Relaxed structures: Pm-3m Ni3Si(100) on I41/a SrZnF4(001)

5 cells of Ni3Si(100) on 2 of SrZnF4(001), with [02-1] along [110]; the film is strained by −0.8% and −0.8% in the plane and +0.8% along its normal. The learned potential PET-MAD placed the film on the substrate, for up to three pairs of terminations. DFT then relaxed up to 6 Å on each side of the interface, with the rest of the substrate held and the rest of the film rigid, and the same atoms of each slab alone.

The interface (56 F, 60 Ni, 20 Si, 14 Sr and 14 Zn atoms), relaxed in r2SCAN+rVV10:
164
Lattice="5.4266 5.4266 0 -5.4266 5.4266 0 0 0 48" pbc="T T F"
F -1.057 1.279 7.326
F 1.059 4.148 7.327
F -1.057 6.706 7.326
F 1.059 9.575 7.327
Zn -0.002 5.426 8.224
Zn 5.425 5.426 8.224
Sr 2.713 2.712 8.28
Sr 2.713 8.139 8.28
F -1.367 4.487 9.232
F 4.059 4.487 9.232
F -4.049 6.354 9.224
F 1.378 6.354 9.224
F -1.389 1.826 10.193
F 1.401 3.589 10.198
F -1.389 7.252 10.193
F 1.401 9.016 10.198
Zn 0 2.714 11.168
Sr -2.714 5.425 11.154
Sr 2.713 5.425 11.154
Zn 0 8.14 11.168
F 0.899 1.335 12.155
F -0.897 4.092 12.156
F 0.899 6.761 12.155
F -0.897 9.519 12.156
F -3.623 4.079 13.056
F 1.803 4.079 13.056
F -1.803 6.774 13.056
F 3.623 6.774 13.056
Sr 0 0 14.058
Zn -2.713 2.713 14.058
Zn 2.713 2.713 14.058
Sr 0 5.427 14.058
F 1.348 1.803 15.061
F -1.348 3.623 15.061
F 1.348 7.23 15.061
F -1.348 9.05 15.061
F -4.079 4.517 15.943
F 1.348 4.517 15.943
F -1.348 6.337 15.943
F 4.079 6.337 15.943
Sr 0 2.713 16.946
Zn -2.713 5.427 16.946
Zn 2.713 5.427 16.946
Sr 0 8.14 16.946
F -1.803 4.061 17.948
F 3.623 4.061 17.948
F -3.623 6.792 17.948
F 1.803 6.792 17.948
F -0.91 1.366 18.831
F 0.91 4.061 18.831
F -0.91 6.792 18.831
F 0.91 9.488 18.831
Zn 0 0 19.833
Sr -2.713 2.713 19.833
Sr 2.713 2.713 19.833
Zn 0 5.427 19.833
F -1.366 4.517 20.836
F 4.061 4.517 20.836
F -4.061 6.337 20.836
F 1.366 6.337 20.836
F -1.354 1.812 21.722
F 1.358 3.614 21.731
F -1.365 7.241 21.723
F 1.367 9.036 21.732
Zn 0 2.709 22.747
Sr -2.71 5.425 22.704
Sr 2.717 5.427 22.707
Zn 0 8.134 22.738
F 0.961 1.382 23.746
F 0.935 6.784 23.72
F -0.93 9.487 23.727
F -0.95 4.041 23.753
F -3.636 4.163 24.618
F 1.782 4.156 24.611
F -1.753 6.696 24.584
F 3.68 6.709 24.58
Zn -2.638 2.755 25.432
Zn -2.705 8.129 25.422
Sr -5.422 5.424 25.687
Sr 0.021 5.451 25.691
F 1.4 7.32 26.42
F -1.256 8.887 26.41
F 1.329 1.905 26.464
F -1.172 3.443 26.451
Ni 1.699 2.112 28.485
Ni -1.535 3.236 28.486
Ni 1.629 7.581 28.476
Ni -1.467 8.623 28.474
Ni -2.63 5.388 28.646
Ni 2.796 5.391 28.59
Ni -0.483 1.027 28.688
Ni 0.647 4.325 28.68
Ni -0.5 6.407 28.699
Ni 0.662 9.799 28.69
Si 2.266 3.753 30.199
Si 3.322 7.027 30.202
Si 0.081 8.103 30.231
Ni 0.084 2.677 30.281
Ni -3.124 3.659 30.257
Si -1.027 4.807 30.266
Ni 4.379 4.782 30.28
Si -4.236 5.966 30.267
Ni 1.211 5.991 30.281
Ni -2.145 7.121 30.257
Ni -0.469 1.032 31.976
Ni 1.7 2.138 32.026
Ni -1.537 3.213 32.024
Ni 0.632 4.319 31.979
Ni -2.632 5.388 31.955
Ni 2.795 5.388 32.008
Ni -0.477 6.474 31.96
Ni 1.702 7.561 32.037
Ni -1.54 8.643 32.038
Ni 0.639 9.73 31.963
Ni 0.081 2.675 33.74
Ni -3.175 3.76 33.74
Si 2.252 3.76 33.74
Si -1.004 4.846 33.74
Ni 4.422 4.846 33.74
Si -4.26 5.931 33.74
Ni 1.167 5.931 33.74
Ni -2.089 7.016 33.74
Si 3.337 7.016 33.74
Si 0.081 8.102 33.74
Ni -0.461 1.047 35.482
Ni 1.709 2.133 35.482
Ni -1.547 3.218 35.482
Ni 0.624 4.303 35.482
Ni -2.632 5.388 35.482
Ni 2.795 5.388 35.482
Ni -0.461 6.474 35.482
Ni 1.709 7.559 35.482
Ni -1.547 8.645 35.482
Ni 0.624 9.73 35.482
Ni 0.081 2.676 37.215
Ni -3.175 3.761 37.215
Si 2.255 3.761 37.202
Si -1.001 4.846 37.202
Ni 4.422 4.847 37.215
Si -4.257 5.932 37.202
Ni 1.166 5.932 37.215
Ni -2.09 7.017 37.215
Si 3.34 7.017 37.202
Si 0.084 8.102 37.202
Ni -0.461 1.048 38.957
Ni 1.709 2.133 38.957
Ni -1.547 3.218 38.957
Ni 0.625 4.303 38.957
Ni -2.631 5.389 38.957
Ni 2.795 5.389 38.957
Ni -0.461 6.474 38.957
Ni 1.71 7.559 38.957
Ni -1.546 8.645 38.957
Ni 0.624 9.73 38.957
Si 2.254 3.761 40.585
Si -1.002 4.846 40.585
Si -4.258 5.931 40.585
Si 3.339 7.016 40.585
Si 0.083 8.102 40.585
Ni 0.083 2.676 40.721
Ni -3.173 3.761 40.721
Ni 4.424 4.846 40.721
Ni 1.168 5.932 40.721
Ni -2.088 7.017 40.721

The strained slab of Pm-3m Ni3Si(100) alone (60 Ni and 20 Si atoms), relaxed in r2SCAN+rVV10:
80
Lattice="5.4266 5.4266 0 -5.4266 5.4266 0 0 0 25.6" pbc="T T F"
Ni -0.458 1.047 6.733
Ni 1.713 2.132 6.733
Ni -1.543 3.217 6.733
Ni 0.627 4.303 6.733
Ni -2.628 5.388 6.733
Ni 2.798 5.388 6.733
Ni -0.458 6.473 6.733
Ni 1.713 7.559 6.733
Ni -1.543 8.644 6.733
Ni 0.627 9.729 6.733
Ni 0.085 2.675 8.404
Ni -3.171 3.76 8.404
Si 2.256 3.76 8.36
Si -1 4.845 8.36
Ni 4.426 4.845 8.404
Si -4.256 5.931 8.36
Ni 1.17 5.93 8.404
Ni -2.086 7.016 8.404
Si 3.341 7.016 8.36
Si 0.085 8.101 8.36
Ni -0.458 1.046 10.126
Ni 1.713 2.132 10.126
Ni -1.543 3.217 10.126
Ni 0.627 4.302 10.126
Ni -2.629 5.388 10.126
Ni 2.798 5.387 10.126
Ni -0.458 6.473 10.126
Ni 1.713 7.558 10.126
Ni -1.543 8.643 10.126
Ni 0.627 9.729 10.126
Ni 0.085 2.674 11.864
Ni -3.171 3.759 11.864
Si 2.256 3.759 11.864
Si -1 4.845 11.864
Ni 4.426 4.845 11.864
Si -4.256 5.93 11.864
Ni 1.17 5.93 11.864
Ni -2.086 7.015 11.864
Si 3.341 7.015 11.864
Si 0.085 8.101 11.864
Ni -0.458 1.046 13.607
Ni 1.713 2.131 13.607
Ni -1.543 3.217 13.607
Ni 0.628 4.302 13.607
Ni -2.628 5.387 13.607
Ni 2.799 5.387 13.607
Ni -0.458 6.473 13.607
Ni 1.713 7.558 13.607
Ni -1.543 8.643 13.607
Ni 0.628 9.729 13.607
Ni 0.084 2.675 15.339
Ni -3.171 3.76 15.339
Si 2.258 3.76 15.326
Si -0.998 4.845 15.326
Ni 4.426 4.845 15.339
Si -4.253 5.931 15.326
Ni 1.17 5.931 15.339
Ni -2.086 7.016 15.339
Si 3.344 7.016 15.326
Si 0.088 8.101 15.326
Ni -0.457 1.046 17.081
Ni 1.713 2.131 17.081
Ni -1.543 3.217 17.081
Ni 0.628 4.302 17.081
Ni -2.627 5.388 17.081
Ni 2.799 5.387 17.081
Ni -0.457 6.473 17.081
Ni 1.714 7.558 17.081
Ni -1.542 8.644 17.081
Ni 0.628 9.729 17.081
Si 2.258 3.759 18.709
Si -0.998 4.845 18.709
Si -4.254 5.93 18.709
Si 3.343 7.015 18.709
Si 0.087 8.101 18.709
Ni 0.087 2.675 18.846
Ni -3.169 3.76 18.846
Ni 4.428 4.845 18.846
Ni 1.172 5.931 18.846
Ni -2.084 7.016 18.846

The interface (56 F, 60 Ni, 20 Si, 14 Sr and 14 Zn atoms), relaxed in r2SCAN+rVV10:
164
Lattice="5.4266 5.4266 0 -5.4266 5.4266 0 0 0 48" pbc="T T F"
F -1.057 1.279 7.348
F 1.059 4.148 7.349
F -1.057 6.706 7.348
F 1.059 9.575 7.349
Zn -0.002 5.426 8.246
Zn 5.425 5.426 8.246
Sr 2.713 2.712 8.302
Sr 2.713 8.139 8.302
F -4.049 6.354 9.245
F 1.378 6.354 9.245
F -1.367 4.487 9.254
F 4.059 4.487 9.254
F -1.389 1.826 10.214
F 1.401 3.589 10.22
F -1.389 7.252 10.214
F 1.401 9.016 10.22
Zn 0 2.714 11.19
Sr -2.714 5.425 11.176
Sr 2.713 5.425 11.176
Zn 0 8.14 11.19
F 0.899 1.335 12.177
F -0.897 4.092 12.178
F 0.899 6.761 12.177
F -0.897 9.519 12.178
F -3.623 4.079 13.077
F 1.803 4.079 13.077
F -1.803 6.774 13.077
F 3.623 6.774 13.077
Sr 0 0 14.08
Zn -2.713 2.713 14.08
Zn 2.713 2.713 14.08
Sr 0 5.427 14.08
F 1.348 1.803 15.082
F -1.348 3.623 15.082
F 1.348 7.23 15.082
F -1.348 9.05 15.082
F -4.079 4.517 15.965
F 1.348 4.517 15.965
F -1.348 6.337 15.965
F 4.079 6.337 15.965
Sr 0 2.713 16.967
Zn -2.713 5.427 16.967
Zn 2.713 5.427 16.967
Sr 0 8.14 16.967
F -1.803 4.061 17.97
F 3.623 4.061 17.97
F -3.623 6.792 17.97
F 1.803 6.792 17.97
F -0.91 1.366 18.852
F 0.91 4.061 18.852
F -0.91 6.792 18.852
F 0.91 9.488 18.852
Zn 0 0 19.855
Sr -2.713 2.713 19.855
Sr 2.713 2.713 19.855
Zn 0 5.427 19.855
F -1.366 4.517 20.858
F 4.061 4.517 20.858
F -4.061 6.337 20.858
F 1.366 6.337 20.858
F 1.286 9.077 21.642
F -1.411 1.813 21.781
F 1.32 3.601 21.785
F -1.367 7.272 21.76
Sr -2.678 5.399 22.682
Zn -0.001 2.644 22.781
Sr 2.709 5.386 22.753
Zn 0.052 8.144 22.788
F 0.781 6.565 23.612
F 0.937 1.249 23.691
F -1.045 3.855 23.896
F -1.071 9.342 23.857
F 1.587 9.251 24.255
F -1.819 6.644 24.605
F 1.761 4.076 24.7
F 3.814 6.662 24.652
Zn -2.645 2.695 25.348
Zn -2.449 8.245 25.482
Sr -5.187 5.347 25.634
Sr -0.072 5.379 25.663
F 1.484 7.065 26.221
F -2.28 4.244 26.441
F 1.615 1.828 26.484
F -0.848 8.691 26.468
Ni 1.793 1.963 28.557
Ni -2.619 4.102 28.561
Ni -0.426 8.48 28.567
Ni 0.665 5.179 28.712
Ni 3.915 6.297 28.671
Si -0.414 3.025 28.836
Si 1.757 7.361 28.849
Si 2.811 4.164 28.864
Si -4.793 5.216 28.902
Si -1.466 6.28 28.875
Ni 0.133 1.41 30.445
Ni -2.045 2.502 30.442
Ni -3.126 5.748 30.415
Ni 0.13 6.85 30.445
Ni -2.048 7.922 30.421
Ni 1.209 9 30.422
Ni 1.209 3.558 30.465
Ni -0.97 4.655 30.45
Ni 4.454 4.652 30.468
Ni 2.293 5.756 30.489
Ni 1.758 1.936 32.185
Ni -2.593 4.122 32.179
Si 2.834 4.109 32.25
Si -4.756 5.197 32.236
Ni 0.658 5.205 32.187
Si -1.506 6.297 32.231
Ni 3.931 6.299 32.188
Ni -0.417 8.456 32.185
Si -0.417 3.033 32.251
Si 1.755 7.384 32.252
Ni 0.125 1.405 33.945
Ni -2.046 2.49 33.945
Ni 1.21 3.575 33.945
Ni -0.96 4.661 33.945
Ni 4.466 4.661 33.945
Ni -3.131 5.746 33.945
Ni 2.296 5.746 33.945
Ni 0.125 6.831 33.945
Ni -2.046 7.917 33.945
Ni 1.21 9.002 33.945
Ni 1.753 1.947 35.687
Si -0.418 3.033 35.687
Ni -2.588 4.118 35.687
Si 2.838 4.118 35.687
Si -4.759 5.203 35.687
Ni 0.668 5.203 35.687
Si -1.503 6.289 35.687
Ni 3.924 6.289 35.687
Si 1.753 7.374 35.687
Ni -0.418 8.459 35.687
Ni 0.126 1.403 37.414
Ni -2.046 2.489 37.415
Ni 1.21 3.574 37.415
Ni -0.96 4.659 37.414
Ni 4.466 4.659 37.415
Ni -3.131 5.745 37.415
Ni 2.296 5.745 37.414
Ni 0.125 6.83 37.415
Ni -2.045 7.915 37.414
Ni 1.211 9.001 37.414
Ni 1.754 1.946 39.137
Ni -2.587 4.117 39.137
Ni 0.669 5.202 39.137
Ni 3.925 6.287 39.137
Ni -0.416 8.458 39.137
Si -0.416 3.033 39.179
Si 2.84 4.119 39.179
Si -4.757 5.204 39.179
Si -1.501 6.289 39.179
Si 1.755 7.375 39.179
Ni 0.127 1.404 40.797
Ni -2.044 2.487 40.797
Ni 1.212 3.573 40.797
Ni -0.958 4.66 40.797
Ni 4.468 4.658 40.797
Ni -3.129 5.743 40.797
Ni 2.298 5.745 40.797
Ni 0.126 6.829 40.797
Ni -2.043 7.916 40.797
Ni 1.213 9.001 40.797

The strained slab of Pm-3m Ni3Si(100) alone (60 Ni and 20 Si atoms), relaxed in r2SCAN+rVV10:
80
Lattice="5.4266 5.4266 0 -5.4266 5.4266 0 0 0 25.6" pbc="T T F"
Ni 1.79 1.873 6.699
Ni -2.551 4.044 6.699
Ni 0.705 5.129 6.699
Ni 3.961 6.214 6.699
Ni -0.381 8.385 6.699
Si -0.38 2.958 6.892
Si 2.875 4.044 6.892
Si -4.722 5.129 6.892
Si -1.466 6.214 6.892
Si 1.79 7.3 6.892
Ni 0.162 1.33 8.496
Ni -2.009 2.416 8.496
Ni 1.247 3.501 8.496
Ni -0.923 4.586 8.496
Ni 4.503 4.586 8.496
Ni -3.094 5.672 8.496
Ni 2.333 5.672 8.496
Ni 0.162 6.757 8.496
Ni -2.009 7.842 8.496
Ni 1.247 8.928 8.496
Ni 1.79 1.873 10.234
Ni -2.551 4.044 10.234
Ni 0.705 5.129 10.234
Ni 3.961 6.214 10.234
Ni -0.381 8.385 10.234
Si -0.38 2.958 10.293
Si 2.875 4.044 10.293
Si -4.722 5.129 10.293
Si -1.466 6.214 10.293
Si 1.79 7.3 10.293
Ni 0.162 1.331 11.994
Ni -2.009 2.416 11.994
Ni 1.247 3.501 11.994
Ni -0.923 4.586 11.994
Ni 4.503 4.586 11.994
Ni -3.094 5.672 11.994
Ni 2.333 5.672 11.994
Ni 0.162 6.757 11.994
Ni -2.009 7.842 11.994
Ni 1.247 8.928 11.994
Ni 1.79 1.873 13.736
Si -0.381 2.958 13.736
Ni -2.551 4.044 13.736
Si 2.875 4.044 13.736
Si -4.722 5.129 13.736
Ni 0.705 5.129 13.736
Si -1.466 6.214 13.736
Ni 3.961 6.214 13.736
Si 1.79 7.3 13.736
Ni -0.381 8.385 13.736
Ni 0.163 1.329 15.464
Ni -2.009 2.414 15.464
Ni 1.247 3.5 15.464
Ni -0.923 4.585 15.464
Ni 4.503 4.585 15.464
Ni -3.094 5.67 15.464
Ni 2.333 5.67 15.464
Ni 0.162 6.756 15.464
Ni -2.008 7.841 15.464
Ni 1.248 8.926 15.464
Ni 1.791 1.872 17.187
Si -0.379 2.959 17.228
Ni -2.55 4.042 17.187
Si 2.877 4.044 17.228
Si -4.72 5.13 17.228
Ni 0.706 5.128 17.187
Si -1.464 6.215 17.228
Ni 3.962 6.213 17.187
Si 1.792 7.3 17.228
Ni -0.379 8.383 17.187
Ni 0.164 1.329 18.846
Ni -2.007 2.413 18.846
Ni 1.249 3.498 18.846
Ni -0.921 4.585 18.846
Ni 4.505 4.584 18.846
Ni -3.093 5.669 18.846
Ni 2.335 5.671 18.846
Ni 0.163 6.754 18.846
Ni -2.006 7.841 18.846
Ni 1.249 8.927 18.846
